Relaxed structures from a DFT study of these cases, among others:
- dicarbonyl(cyclopentadienyl)(ethyl)ruthenium adsorbed on a full inhibitor layer of acetic acid (bound by AcOH + NH2* → C2H3O2* + NH3; 4.3 per nm²) on amorphous Si3N4 with 4.3 NH2 and 4.3 NH per nm²
- the reaction RuCpEt(CO)2 → RuC9H10O2* (in which the surface's Si-N bond parts; RuCpEt(CO)2 = dicarbonyl(cyclopentadienyl)(ethyl)ruthenium) at a full inhibitor layer of acetic acid (bound by AcOH + NH2* → C2H3O2* + NH3; 4.3 per nm²) on amorphous Si3N4 with 4.3 NH2 and 4.3 NH per nm²
- the reaction [C2H3O2]* + RuCpEt(CO)2 → [C2H3O2]Ru(C5H5)Et(CO)* + CO (RuCpEt(CO)2 = dicarbonyl(cyclopentadienyl)(ethyl)ruthenium) at a full inhibitor layer of acetic acid (bound by AcOH + NH2* → C2H3O2* + NH3; 4.3 per nm²) on amorphous Si3N4 with 4.3 NH2 and 4.3 NH per nm²
- the reaction N-H* + RuCpEt(CO)2 → N-RuEt(CO)2* + CpH (RuCpEt(CO)2 = dicarbonyl(cyclopentadienyl)(ethyl)ruthenium) at a full inhibitor layer of acetic acid (bound by AcOH + NH2* → C2H3O2* + NH3; 4.3 per nm²) on amorphous Si3N4 with 4.3 NH2 and 4.3 NH per nm²
- the reaction RuCpEt(CO)2 → Ru(C5H5)Et(CO)* + CO (RuCpEt(CO)2 = dicarbonyl(cyclopentadienyl)(ethyl)ruthenium) at a full inhibitor layer of acetic acid (bound by AcOH + NH2* → C2H3O2* + NH3; 4.3 per nm²) on amorphous Si3N4 with 4.3 NH2 and 4.3 NH per nm²
- dicarbonyl(cyclopentadienyl)(ethyl)ruthenium adsorbed on a full inhibitor layer of acetic acid (bound by AcOH + NH2* → C2H3O2* + NH3; 4.3 per nm²), less one molecule per cell, on amorphous Si3N4 with 4.3 NH2 and 4.3 NH per nm²
- the reaction RuCpEt(CO)2 → RuC9H10O2* (in which the surface's Si-N bond parts; RuCpEt(CO)2 = dicarbonyl(cyclopentadienyl)(ethyl)ruthenium) at a full inhibitor layer of acetic acid (bound by AcOH + NH2* → C2H3O2* + NH3; 4.3 per nm²), less one molecule per cell, on amorphous Si3N4 with 4.3 NH2 and 4.3 NH per nm²
- the reaction RuCpEt(CO)2 → Ru(C5H5)Et(CO)* + CO (RuCpEt(CO)2 = dicarbonyl(cyclopentadienyl)(ethyl)ruthenium) at a full inhibitor layer of acetic acid (bound by AcOH + NH2* → C2H3O2* + NH3; 4.3 per nm²), less one molecule per cell, on amorphous Si3N4 with 4.3 NH2 and 4.3 NH per nm²

They can include metastable forms and reference structures, such as a clean host or a free molecule. Learned potentials proposed many of the starting structures, and made any amorphous part.

A slab (C12H36N42O10RuSi31), relaxed in r2SCAN+rVV10 with the first 39 atoms held:
132
Lattice="10.7284 0 0 0.5929 10.8538 0 0 0 27.5" pbc="T T F"
H 2.188 4.547 6
H 5.754 2.33 6.18
H 10.494 4.261 6.169
H 3.997 7.335 6.398
H 6.981 8.052 6.417
H 3.483 2.948 6.589
H 6.258 10.457 6.727
H 5.228 4.859 6.786
Si 1.007 4.577 6.898
H 1.956 8.568 7.009
H 10.335 1.802 7.178
N 3.734 6.919 7.282
Si 5.192 1.868 7.478
N 3.711 2.662 7.536
N 8.811 6.255 7.483
H 2.967 10.382 7.474
N 5.474 0.144 7.553
H 8.732 0.884 7.605
H 11.187 8.916 7.608
N 0.959 6.191 7.706
Si 7.428 7.49 7.714
N 8.138 0.096 7.828
Si 4.791 5.75 7.882
Si 2.231 7.385 7.867
N 10.335 8.554 8.019
N 1.193 3.546 8.275
Si 10.277 6.88 8.401
N 3.258 10.443 8.433
Si 10.619 2.415 8.501
N 6.178 6.616 8.522
Si 6.697 0.455 8.707
N 6.376 2.136 8.839
Si 2.889 3.427 8.774
Si 9.291 9.658 8.783
Si 8.696 4.95 8.914
N 7.897 8.588 8.904
N 9.094 3.269 8.985
N 3.942 4.813 9.137
N 2.371 7.853 9.543
Si 2.262 0.796 9.614
N 0.542 1.146 9.568
Si 3.482 9.259 9.63
Si 7.496 3.031 9.849
N 9.798 5.96 9.792
N 7.272 4.74 9.888
N 3.073 2.27 10.001
N 4.978 8.634 10.015
Si 6.635 8.916 10.031
Si 6.42 6.195 10.212
N 7.103 10.527 10.333
N 9.643 10.537 10.311
Si 3.926 5.094 10.829
N 3.419 10.558 10.802
Si 10.52 0.278 10.9
Si 1.962 7.069 11.101
N 7.045 7.582 11.078
N 5.009 6.291 11.236
N 2.294 5.339 11.272
N 7.758 2.478 11.485
Si 10.036 5.741 11.458
Si 8.424 10.327 11.5
Si 3.671 2.461 11.612
N 4.655 3.806 11.639
Si 4.7 7.94 11.628
N 0.963 9.69 11.603
N 11.108 7.06 11.745
N 10.514 4.105 11.844
N 3.033 7.999 12.136
N 4.75 1.261 12.161
Si 4.39 10.708 12.238
N 10.497 1.359 12.291
Si 1.437 4.245 12.342
N 8.963 8.854 12.344
Si 9.415 2.759 12.402
Si 10.641 8.577 12.42
Si 6.454 1.724 12.503
N 8.722 6.018 12.523
Si 7.942 7.502 12.495
N 2.236 2.714 12.591
H 4.918 4.119 12.57
N 5.269 9.279 12.593
Si 2.142 9.367 12.826
N 7.361 0.349 12.878
Si 1.296 1.379 13.169
N 2.951 10.838 13.294
H 8.666 5.449 13.36
H 5.699 9.198 13.503
H 7.832 10.668 13.725
O 6.173 2.726 13.838
O 1.332 4.979 13.868
O 7.041 7.666 13.902
N 0.866 8.817 13.868
N 9.037 3.015 14.037
O 3.515 5.433 14.134
H 8.186 3.555 14.168
C 2.371 5.482 14.538
H 0.958 8.127 14.597
O 0.844 1.706 14.75
C 5.531 2.198 14.905
O 7.147 5.67 14.937
C 6.704 6.791 14.871
O 5.412 1 15.054
H 4.809 7.618 15.287
H 3.925 3.403 15.469
Ru 9.501 1.991 15.741
C 8.517 0.499 15.811
C 4.944 3.223 15.812
H 5.475 4.168 15.753
C 5.731 7.396 15.831
H 3.281 0.487 15.885
C 1.685 1.855 15.853
C 1.984 6.085 15.856
H 0.918 6.299 15.909
O 8.502 10.367 15.86
H 7.387 3.511 16.044
H 2.579 6.977 16.046
H 2.289 10.585 16.106
H 6.129 8.336 16.216
O 1.823 2.947 16.328
H 9.594 4.745 16.347
C 2.301 0.599 16.361
H 2.214 5.352 16.632
H 5.516 6.703 16.64
H 4.899 2.838 16.828
C 8.139 3.184 16.752
C 8.997 4.361 17.182
H 2.445 0.692 17.435
C 10.103 1.445 17.421
H 8.363 5.195 17.509
H 7.653 2.695 17.596
H 9.676 4.113 18.001
O 10.409 1.134 18.488

A slab (C8H32N42O8Si31), relaxed in r2SCAN+rVV10 with the first 39 atoms held:
121
Lattice="10.7284 0 0 0.5929 10.8538 0 0 0 25" pbc="T T F"
H 2.188 4.547 6
H 5.754 2.33 6.18
H 10.494 4.261 6.169
H 3.997 7.335 6.398
H 6.981 8.052 6.418
H 3.483 2.948 6.589
H 6.258 10.457 6.727
H 5.228 4.859 6.786
Si 1.007 4.577 6.898
H 1.956 8.568 7.009
H 10.335 1.802 7.179
N 3.734 6.919 7.282
Si 5.192 1.868 7.478
N 3.711 2.662 7.536
N 8.811 6.255 7.483
H 2.967 10.382 7.474
N 5.474 0.144 7.553
H 8.732 0.884 7.606
H 11.187 8.916 7.608
N 0.959 6.191 7.706
Si 7.428 7.49 7.714
N 8.138 0.096 7.828
Si 4.791 5.75 7.882
Si 2.231 7.385 7.867
N 10.335 8.554 8.019
N 1.193 3.546 8.275
Si 10.277 6.88 8.401
N 3.258 10.443 8.433
Si 10.619 2.415 8.501
N 6.178 6.616 8.522
Si 6.697 0.455 8.707
N 6.376 2.136 8.839
Si 2.889 3.427 8.774
Si 9.291 9.658 8.783
Si 8.696 4.95 8.914
N 7.897 8.588 8.904
N 9.094 3.269 8.985
N 3.942 4.813 9.137
N 2.371 7.853 9.543
Si 2.26 0.795 9.616
N 0.54 1.139 9.561
Si 3.484 9.261 9.634
Si 7.492 3.035 9.837
N 9.797 5.963 9.787
N 7.27 4.743 9.881
N 3.079 2.266 9.998
N 4.979 8.634 10.023
Si 6.638 8.918 10.035
Si 6.421 6.198 10.212
N 7.104 10.53 10.341
N 9.643 10.517 10.314
Si 3.934 5.09 10.83
N 3.418 10.56 10.81
Si 10.518 0.27 10.898
Si 1.967 7.071 11.105
N 7.052 7.582 11.077
N 5.012 6.29 11.24
N 2.307 5.342 11.284
Si 10.041 5.74 11.444
N 7.756 2.485 11.467
Si 8.424 10.318 11.511
Si 3.666 2.454 11.616
N 4.657 3.797 11.638
Si 4.698 7.941 11.637
N 0.961 9.687 11.613
N 11.111 7.054 11.743
N 10.526 4.102 11.805
N 3.032 7.997 12.146
N 4.743 1.262 12.196
N 10.482 1.365 12.266
Si 9.401 2.763 12.33
Si 1.439 4.231 12.32
Si 4.376 10.708 12.259
Si 10.642 8.569 12.426
N 8.962 8.849 12.368
Si 6.45 1.731 12.505
N 8.718 5.996 12.503
Si 7.945 7.487 12.494
N 2.225 2.703 12.573
H 4.905 4.103 12.576
N 5.264 9.279 12.604
Si 2.135 9.366 12.845
N 7.353 0.351 12.872
Si 1.269 1.39 13.189
N 2.932 10.842 13.315
H 8.792 5.522 13.397
H 5.679 9.18 13.519
O 6.223 2.778 13.812
H 7.993 10.782 13.785
N 8.947 3.033 13.939
O 1.315 4.924 13.87
O 6.998 7.569 13.883
N 0.863 8.798 13.872
H 8.185 3.647 14.169
O 3.509 5.181 14.281
C 2.349 5.296 14.629
H 0.964 8.12 14.611
O 0.711 1.795 14.696
H 9.637 2.979 14.674
C 5.972 2.272 15.041
C 6.999 6.81 15
O 5.812 1.089 15.237
H 3.276 2.525 15.155
O 7.826 5.959 15.228
H 4.925 6.891 15.371
H 2.978 0.928 15.795
C 1.294 2.245 15.831
H 5.212 4.109 15.788
H 0.96 6.332 15.9
C 5.85 7.156 15.892
C 2.76 1.985 15.953
C 1.918 5.817 15.965
C 5.925 3.337 16.087
H 5.834 8.23 16.085
H 6.902 3.82 16.158
H 2.687 6.456 16.394
O 0.62 2.819 16.647
H 1.755 4.96 16.625
H 5.919 6.604 16.825
H 3.121 2.316 16.922
H 5.653 2.905 17.045

A slab (C8H32N42O8Si31), relaxed in r2SCAN+rVV10 with the first 39 atoms held:
121
Lattice="10.7284 0 0 0.5929 10.8538 0 0 0 25" pbc="T T F"
H 2.188 4.547 6
H 5.754 2.33 6.18
H 10.494 4.261 6.169
H 3.997 7.335 6.398
H 6.981 8.052 6.418
H 3.483 2.948 6.589
H 6.258 10.457 6.727
H 5.228 4.859 6.786
Si 1.007 4.577 6.898
H 1.956 8.568 7.009
H 10.335 1.802 7.179
N 3.734 6.919 7.282
Si 5.192 1.868 7.478
N 3.711 2.662 7.536
N 8.811 6.255 7.483
H 2.967 10.382 7.474
N 5.474 0.144 7.553
H 8.732 0.884 7.606
H 11.187 8.916 7.608
N 0.959 6.191 7.706
Si 7.428 7.49 7.714
N 8.138 0.096 7.828
Si 4.791 5.75 7.882
Si 2.231 7.385 7.867
N 10.335 8.554 8.019
N 1.193 3.546 8.275
Si 10.277 6.88 8.401
N 3.258 10.443 8.433
Si 10.619 2.415 8.501
N 6.178 6.616 8.522
Si 6.697 0.455 8.707
N 6.376 2.136 8.839
Si 2.889 3.427 8.774
Si 9.291 9.658 8.783
Si 8.696 4.95 8.914
N 7.897 8.588 8.904
N 9.094 3.269 8.985
N 3.942 4.813 9.137
N 2.371 7.853 9.543
Si 2.26 0.797 9.613
N 0.539 1.136 9.557
Si 3.481 9.262 9.635
Si 7.496 3.032 9.832
N 9.8 5.959 9.786
N 7.27 4.74 9.883
N 3.08 2.266 9.998
N 4.978 8.642 10.027
Si 6.638 8.919 10.037
Si 6.422 6.198 10.213
N 7.104 10.532 10.346
N 9.643 10.512 10.316
Si 3.931 5.093 10.828
N 3.412 10.564 10.809
Si 10.523 0.26 10.894
Si 1.959 7.076 11.109
N 7.043 7.587 11.08
N 5.009 6.291 11.235
N 2.304 5.345 11.286
N 7.771 2.456 11.448
Si 10.027 5.749 11.45
Si 8.427 10.327 11.517
Si 3.662 2.455 11.617
N 4.654 3.797 11.635
Si 4.699 7.941 11.637
N 0.956 9.678 11.617
N 11.1 7.058 11.747
N 10.522 4.111 11.81
N 3.031 7.996 12.15
N 4.738 1.263 12.207
N 10.482 1.36 12.256
Si 9.419 2.776 12.304
Si 1.44 4.233 12.319
Si 4.367 10.707 12.258
Si 10.629 8.569 12.44
N 8.946 8.851 12.379
Si 6.448 1.736 12.483
N 8.704 6 12.499
Si 7.927 7.486 12.507
N 2.219 2.701 12.569
H 4.918 4.104 12.567
N 5.268 9.284 12.604
N 7.391 0.388 12.895
Si 2.128 9.361 12.852
Si 1.264 1.387 13.194
H 8.618 5.344 13.272
N 2.929 10.836 13.316
H 5.577 9.149 13.557
H 7.857 10.719 13.749
O 6.274 2.819 13.76
N 9.029 3.269 13.9
O 1.298 4.919 13.869
O 6.924 7.525 13.855
N 0.853 8.805 13.879
O 3.486 5.182 14.297
H 9.841 3.595 14.416
H 8.563 2.593 14.489
C 2.324 5.313 14.631
H 0.92 8.152 14.644
O 0.729 1.787 14.706
C 6.043 2.401 15.021
H 3.321 2.467 15.085
C 7.215 7.084 15.103
O 5.903 1.232 15.305
O 8.304 6.679 15.421
H 5.166 6.689 15.522
H 5.216 4.231 15.689
H 2.996 0.917 15.822
C 1.343 2.273 15.813
C 2.806 1.986 15.921
H 6.952 4.092 15.919
C 1.888 5.888 15.943
H 0.857 6.237 15.908
C 6.01 3.542 15.983
C 6.017 7.183 15.996
H 5.757 8.236 16.127
H 2.573 6.679 16.249
O 0.699 2.893 16.618
H 1.926 5.089 16.689
H 3.193 2.362 16.864
H 5.85 3.179 16.994
H 6.232 6.74 16.965

A slab (C17H42N42O10RuSi31), relaxed in r2SCAN+rVV10 with the first 39 atoms held:
143
Lattice="10.7284 0 0 0.5929 10.8538 0 0 0 27.5" pbc="T T F"
H 2.188 4.547 6
H 5.754 2.33 6.18
H 10.494 4.261 6.169
H 3.997 7.335 6.398
H 6.981 8.052 6.417
H 3.483 2.948 6.589
H 6.258 10.457 6.727
H 5.228 4.859 6.786
Si 1.007 4.577 6.898
H 1.956 8.568 7.009
H 10.335 1.802 7.178
N 3.734 6.919 7.282
Si 5.192 1.868 7.478
N 3.711 2.662 7.536
N 8.811 6.255 7.483
H 2.967 10.382 7.474
N 5.474 0.144 7.553
H 8.732 0.884 7.605
H 11.187 8.916 7.608
N 0.959 6.191 7.706
Si 7.428 7.49 7.714
N 8.138 0.096 7.828
Si 4.791 5.75 7.882
Si 2.231 7.385 7.867
N 10.335 8.554 8.019
N 1.193 3.546 8.275
Si 10.277 6.88 8.401
N 3.258 10.443 8.433
Si 10.619 2.415 8.501
N 6.178 6.616 8.522
Si 6.697 0.455 8.707
N 6.376 2.136 8.839
Si 2.889 3.427 8.774
Si 9.291 9.658 8.783
Si 8.696 4.95 8.914
N 7.897 8.588 8.904
N 9.094 3.269 8.985
N 3.942 4.813 9.137
N 2.371 7.853 9.543
Si 2.25 0.793 9.616
N 0.531 1.138 9.57
Si 3.473 9.264 9.639
Si 7.488 3.036 9.845
N 9.813 5.949 9.788
N 7.271 4.744 9.881
N 3.081 2.255 9.982
N 4.968 8.647 10.034
Si 6.627 8.918 10.025
Si 6.42 6.2 10.21
N 7.107 10.526 10.33
N 9.653 10.501 10.318
Si 3.945 5.084 10.832
N 3.38 10.556 10.822
Si 10.509 0.286 10.921
Si 1.973 7.062 11.102
N 7.038 7.591 11.07
N 5.01 6.294 11.234
N 2.313 5.34 11.271
N 7.752 2.485 11.479
Si 10.053 5.739 11.454
Si 8.424 10.296 11.498
Si 3.682 2.445 11.589
N 4.694 3.776 11.603
Si 4.694 7.942 11.644
N 0.389 7.058 11.747
N 0.917 9.716 11.711
N 10.567 4.13 11.88
N 4.736 1.239 12.163
N 3.017 8.001 12.151
N 10.476 1.393 12.276
Si 9.405 2.795 12.35
Si 4.35 10.702 12.271
Si 1.492 4.247 12.363
Si 10.616 8.548 12.441
N 8.945 8.826 12.372
Si 6.437 1.696 12.488
N 2.253 2.693 12.55
H 4.935 4.088 12.543
N 8.713 5.995 12.479
Si 7.917 7.468 12.495
N 5.247 9.279 12.621
N 7.371 0.339 12.854
Si 2.126 9.354 12.881
Si 1.273 1.413 13.194
H 8.57 5.335 13.238
N 2.906 10.838 13.338
H 5.61 9.185 13.56
H 7.84 10.68 13.713
O 6.235 2.622 13.885
N 8.934 3.18 13.924
O 3.809 5.22 13.903
O 7.001 7.588 13.888
N 0.877 8.621 13.941
O 1.587 4.874 13.956
H 8.002 3.458 14.181
H 1.126 7.679 14.237
C 2.785 5.089 14.542
H 9.622 3.334 14.646
O 0.733 1.925 14.668
O 6.947 5.49 14.705
C 6.63 6.647 14.797
H 9.78 6.605 14.757
H 8.875 0.851 14.854
C 5.951 1.977 15.048
O 5.607 0.817 15.076
H 8.104 9.328 15.098
H 3.353 2.253 15.172
H 4.868 7.623 15.468
C 8.881 0.179 15.698
C 1.342 2.271 15.825
C 9.934 6.429 15.827
C 8.745 9.793 15.83
H 2.827 0.741 15.865
H 10.123 5.353 15.94
H 1.277 6.899 15.928
C 5.807 7.248 15.885
C 2.754 1.822 15.978
H 5.847 3.866 16.036
C 2.795 5.137 16.04
Ru 10.977 9.344 15.999
C 6.153 2.842 16.243
H 8.985 6.638 16.325
H 6.317 8.109 16.321
H 7.229 2.871 16.447
H 3.548 4.425 16.379
H 3.136 6.124 16.355
C 11.081 7.26 16.377
H 1.838 4.913 16.493
C 2.002 9.4 16.46
O 0.719 2.905 16.639
H 5.594 6.51 16.652
O 3.13 9.363 16.773
C 9.579 0.387 16.907
H 3.141 2.128 16.946
H 10.191 1.239 17.144
H 5.65 2.414 17.105
C 9.007 9.267 17.113
H 0.467 7.09 17.452
H 8.627 8.342 17.513
C 9.921 10.129 17.778
C 5.864 10.102 18.152
O 4.921 0.293 18.386
H 10.295 10.006 18.782

A slab (C16H42N42O9RuSi31), relaxed in r2SCAN+rVV10 with the first 39 atoms held:
141
Lattice="10.7284 0 0 0.5929 10.8538 0 0 0 27.5" pbc="T T F"
H 2.188 4.547 6
H 5.754 2.33 6.18
H 10.494 4.261 6.169
H 3.997 7.335 6.398
H 6.981 8.052 6.417
H 3.483 2.948 6.589
H 6.258 10.457 6.727
H 5.228 4.859 6.786
Si 1.007 4.577 6.898
H 1.956 8.568 7.009
H 10.335 1.802 7.178
N 3.734 6.919 7.282
Si 5.192 1.868 7.478
N 3.711 2.662 7.536
N 8.811 6.255 7.483
H 2.967 10.382 7.474
N 5.474 0.144 7.553
H 8.732 0.884 7.605
H 11.187 8.916 7.608
N 0.959 6.191 7.706
Si 7.428 7.49 7.714
N 8.138 0.096 7.828
Si 4.791 5.75 7.882
Si 2.231 7.385 7.867
N 10.335 8.554 8.019
N 1.193 3.546 8.275
Si 10.277 6.88 8.401
N 3.258 10.443 8.433
Si 10.619 2.415 8.501
N 6.178 6.616 8.522
Si 6.697 0.455 8.707
N 6.376 2.136 8.839
Si 2.889 3.427 8.774
Si 9.291 9.658 8.783
Si 8.696 4.95 8.914
N 7.897 8.588 8.904
N 9.094 3.269 8.985
N 3.942 4.813 9.137
N 2.371 7.853 9.543
Si 2.25 0.793 9.616
N 0.531 1.138 9.57
Si 3.473 9.264 9.639
Si 7.488 3.036 9.845
N 9.813 5.95 9.788
N 7.271 4.744 9.881
N 3.081 2.255 9.982
N 4.968 8.648 10.033
Si 6.628 8.918 10.026
Si 6.42 6.2 10.211
N 7.108 10.526 10.331
N 9.654 10.5 10.317
Si 3.945 5.084 10.832
N 3.38 10.556 10.822
Si 10.509 0.286 10.921
Si 1.973 7.062 11.102
N 7.038 7.591 11.073
N 5.01 6.295 11.234
N 2.313 5.341 11.27
N 7.751 2.484 11.479
Si 10.051 5.74 11.456
Si 8.426 10.294 11.497
Si 3.682 2.446 11.588
N 4.694 3.777 11.604
Si 4.694 7.942 11.644
N 0.389 7.058 11.747
N 0.917 9.718 11.713
N 10.568 4.131 11.877
N 4.737 1.24 12.16
N 3.017 8.002 12.151
N 10.474 1.395 12.275
Si 9.405 2.8 12.347
Si 4.35 10.703 12.271
Si 1.492 4.248 12.361
Si 10.616 8.548 12.442
N 8.946 8.824 12.371
Si 6.437 1.693 12.485
N 2.252 2.694 12.549
H 4.934 4.09 12.544
N 8.713 5.995 12.484
Si 7.917 7.467 12.498
N 5.246 9.28 12.621
N 7.375 0.339 12.853
Si 2.126 9.355 12.882
Si 1.272 1.414 13.193
H 8.569 5.321 13.232
N 2.905 10.84 13.337
H 5.613 9.189 13.558
H 7.839 10.676 13.708
O 6.242 2.606 13.894
N 8.936 3.227 13.91
O 3.807 5.235 13.893
O 7.003 7.598 13.891
N 0.878 8.619 13.942
O 1.588 4.874 13.954
H 7.986 3.391 14.197
H 1.128 7.676 14.237
C 2.787 5.095 14.536
H 9.619 3.375 14.638
O 0.732 1.929 14.667
O 6.921 5.513 14.742
H 9.833 6.57 14.75
C 6.62 6.675 14.814
H 8.893 0.862 14.85
C 5.947 1.942 15.046
O 5.583 0.789 15.051
H 8.114 9.342 15.08
H 3.352 2.262 15.17
H 4.834 7.617 15.458
C 8.892 0.187 15.693
C 1.342 2.275 15.823
C 9.955 6.426 15.828
C 8.75 9.805 15.818
H 2.829 0.745 15.854
C 5.791 7.306 15.884
C 2.753 1.825 15.974
C 2.805 5.136 16.034
H 10.137 5.353 15.978
H 1.295 6.908 15.96
Ru 10.981 9.35 15.995
H 5.869 3.811 16.08
C 6.169 2.779 16.258
H 8.994 6.652 16.291
H 6.27 8.211 16.263
H 3.559 4.42 16.364
H 3.151 6.12 16.352
C 11.09 7.268 16.389
C 2.009 9.407 16.448
H 7.247 2.794 16.453
H 1.851 4.911 16.492
O 0.72 2.909 16.637
H 5.612 6.6 16.69
O 3.139 9.368 16.751
C 9.587 0.386 16.906
H 3.138 2.127 16.943
H 5.671 2.333 17.114
C 9.003 9.274 17.1
H 10.203 1.234 17.15
H 0.458 7.11 17.468
H 8.621 8.344 17.491
C 9.918 10.127 17.773
H 10.285 10 18.779

A slab (C17H42N42O10RuSi31), relaxed in r2SCAN+rVV10 with the first 39 atoms held:
143
Lattice="10.7284 0 0 0.5929 10.8538 0 0 0 27.5" pbc="T T F"
H 2.188 4.547 6
H 5.754 2.33 6.18
H 10.494 4.261 6.169
H 3.997 7.335 6.398
H 6.981 8.052 6.417
H 3.483 2.948 6.589
H 6.258 10.457 6.727
H 5.228 4.859 6.786
Si 1.007 4.577 6.898
H 1.956 8.568 7.009
H 10.335 1.802 7.178
N 3.734 6.919 7.282
Si 5.192 1.868 7.478
N 3.711 2.662 7.536
N 8.811 6.255 7.483
H 2.967 10.382 7.474
N 5.474 0.144 7.553
H 8.732 0.884 7.605
H 11.187 8.916 7.608
N 0.959 6.191 7.706
Si 7.428 7.49 7.714
N 8.138 0.096 7.828
Si 4.791 5.75 7.882
Si 2.231 7.385 7.867
N 10.335 8.554 8.019
N 1.193 3.546 8.275
Si 10.277 6.88 8.401
N 3.258 10.443 8.433
Si 10.619 2.415 8.501
N 6.178 6.616 8.522
Si 6.697 0.455 8.707
N 6.376 2.136 8.839
Si 2.889 3.427 8.774
Si 9.291 9.658 8.783
Si 8.696 4.95 8.914
N 7.897 8.588 8.904
N 9.094 3.269 8.985
N 3.942 4.813 9.137
N 2.371 7.853 9.543
Si 2.261 0.797 9.617
N 0.541 1.148 9.574
Si 3.476 9.262 9.637
Si 7.489 3.031 9.844
N 9.801 5.959 9.782
N 7.276 4.743 9.897
N 3.091 2.263 9.989
N 4.976 8.647 10.022
Si 6.634 8.92 10.032
Si 6.418 6.2 10.213
N 7.111 10.528 10.338
N 9.652 10.522 10.31
Si 3.937 5.086 10.832
N 3.401 10.559 10.814
Si 10.521 0.278 10.911
Si 1.972 7.065 11.1
N 7.029 7.591 11.087
N 5.005 6.294 11.231
N 2.307 5.338 11.276
Si 10.04 5.749 11.446
N 7.746 2.457 11.474
Si 8.437 10.309 11.499
Si 3.675 2.455 11.605
N 4.669 3.797 11.645
Si 4.705 7.945 11.632
N 0.948 9.696 11.641
N 0.387 7.055 11.725
N 10.523 4.101 11.785
N 3.035 7.999 12.137
N 4.739 1.248 12.164
N 10.468 1.375 12.288
Si 9.401 2.794 12.311
Si 1.436 4.229 12.307
Si 4.359 10.707 12.266
Si 10.642 8.553 12.428
N 8.964 8.837 12.353
Si 6.439 1.686 12.5
N 2.225 2.702 12.54
N 8.76 6.038 12.531
Si 7.933 7.493 12.506
H 4.93 4.112 12.579
N 5.255 9.283 12.616
Si 2.135 9.354 12.849
N 7.396 0.343 12.883
H 8.436 5.278 13.124
Si 1.275 1.412 13.194
N 2.91 10.845 13.32
H 5.628 9.193 13.551
H 7.81 10.643 13.709
O 6.218 2.612 13.893
N 8.975 3.281 13.877
O 1.263 4.891 13.862
O 7.047 7.634 13.927
N 0.878 8.737 13.878
O 3.456 5.164 14.24
H 8.057 3.217 14.286
O 6.587 5.465 14.323
H 9.621 3.823 14.43
H 1.014 7.987 14.54
C 2.315 5.162 14.649
C 6.48 6.622 14.638
H 9.3 0.718 14.75
O 0.953 1.955 14.729
O 5.46 0.825 15.032
C 5.64 2.021 14.977
H 4.75 7.515 15.446
H 11.089 10.471 15.388
C 9.942 0.534 15.615
H 4.667 3.79 15.607
C 0.156 1.665 15.758
C 5.708 7.131 15.81
C 5.283 3 16.039
C 1.917 5.42 16.067
H 1.06 6.092 16.118
H 6.229 7.954 16.299
C 3.426 10.015 16.26
H 6.194 3.477 16.405
H 9.347 0.409 16.513
H 1.59 4.47 16.502
H 9.736 4.789 16.519
H 7.997 5.073 16.456
H 5.514 6.318 16.504
H 2.756 5.819 16.632
O 2.701 0.155 16.775
O 0.301 2.37 16.751
H 8.363 2.654 16.82
H 4.776 2.487 16.852
C 8.815 4.739 17.109
C 8.577 3.336 17.653
H 8.911 5.476 17.911
H 7.694 3.325 18.3
Ru 10.252 2.547 18.697
C 9.346 0.978 18.861
H 0.519 5.398 18.898
H 2.413 3.487 18.95
O 9.352 10.846 19.064
C 1.491 3.477 19.514
C 0.475 4.475 19.454
C 10.126 4.036 20.284
C 1.093 2.451 20.396
H 9.212 4.572 20.487
H 1.658 1.569 20.65
C 10.501 2.778 20.851
H 9.913 2.203 21.549
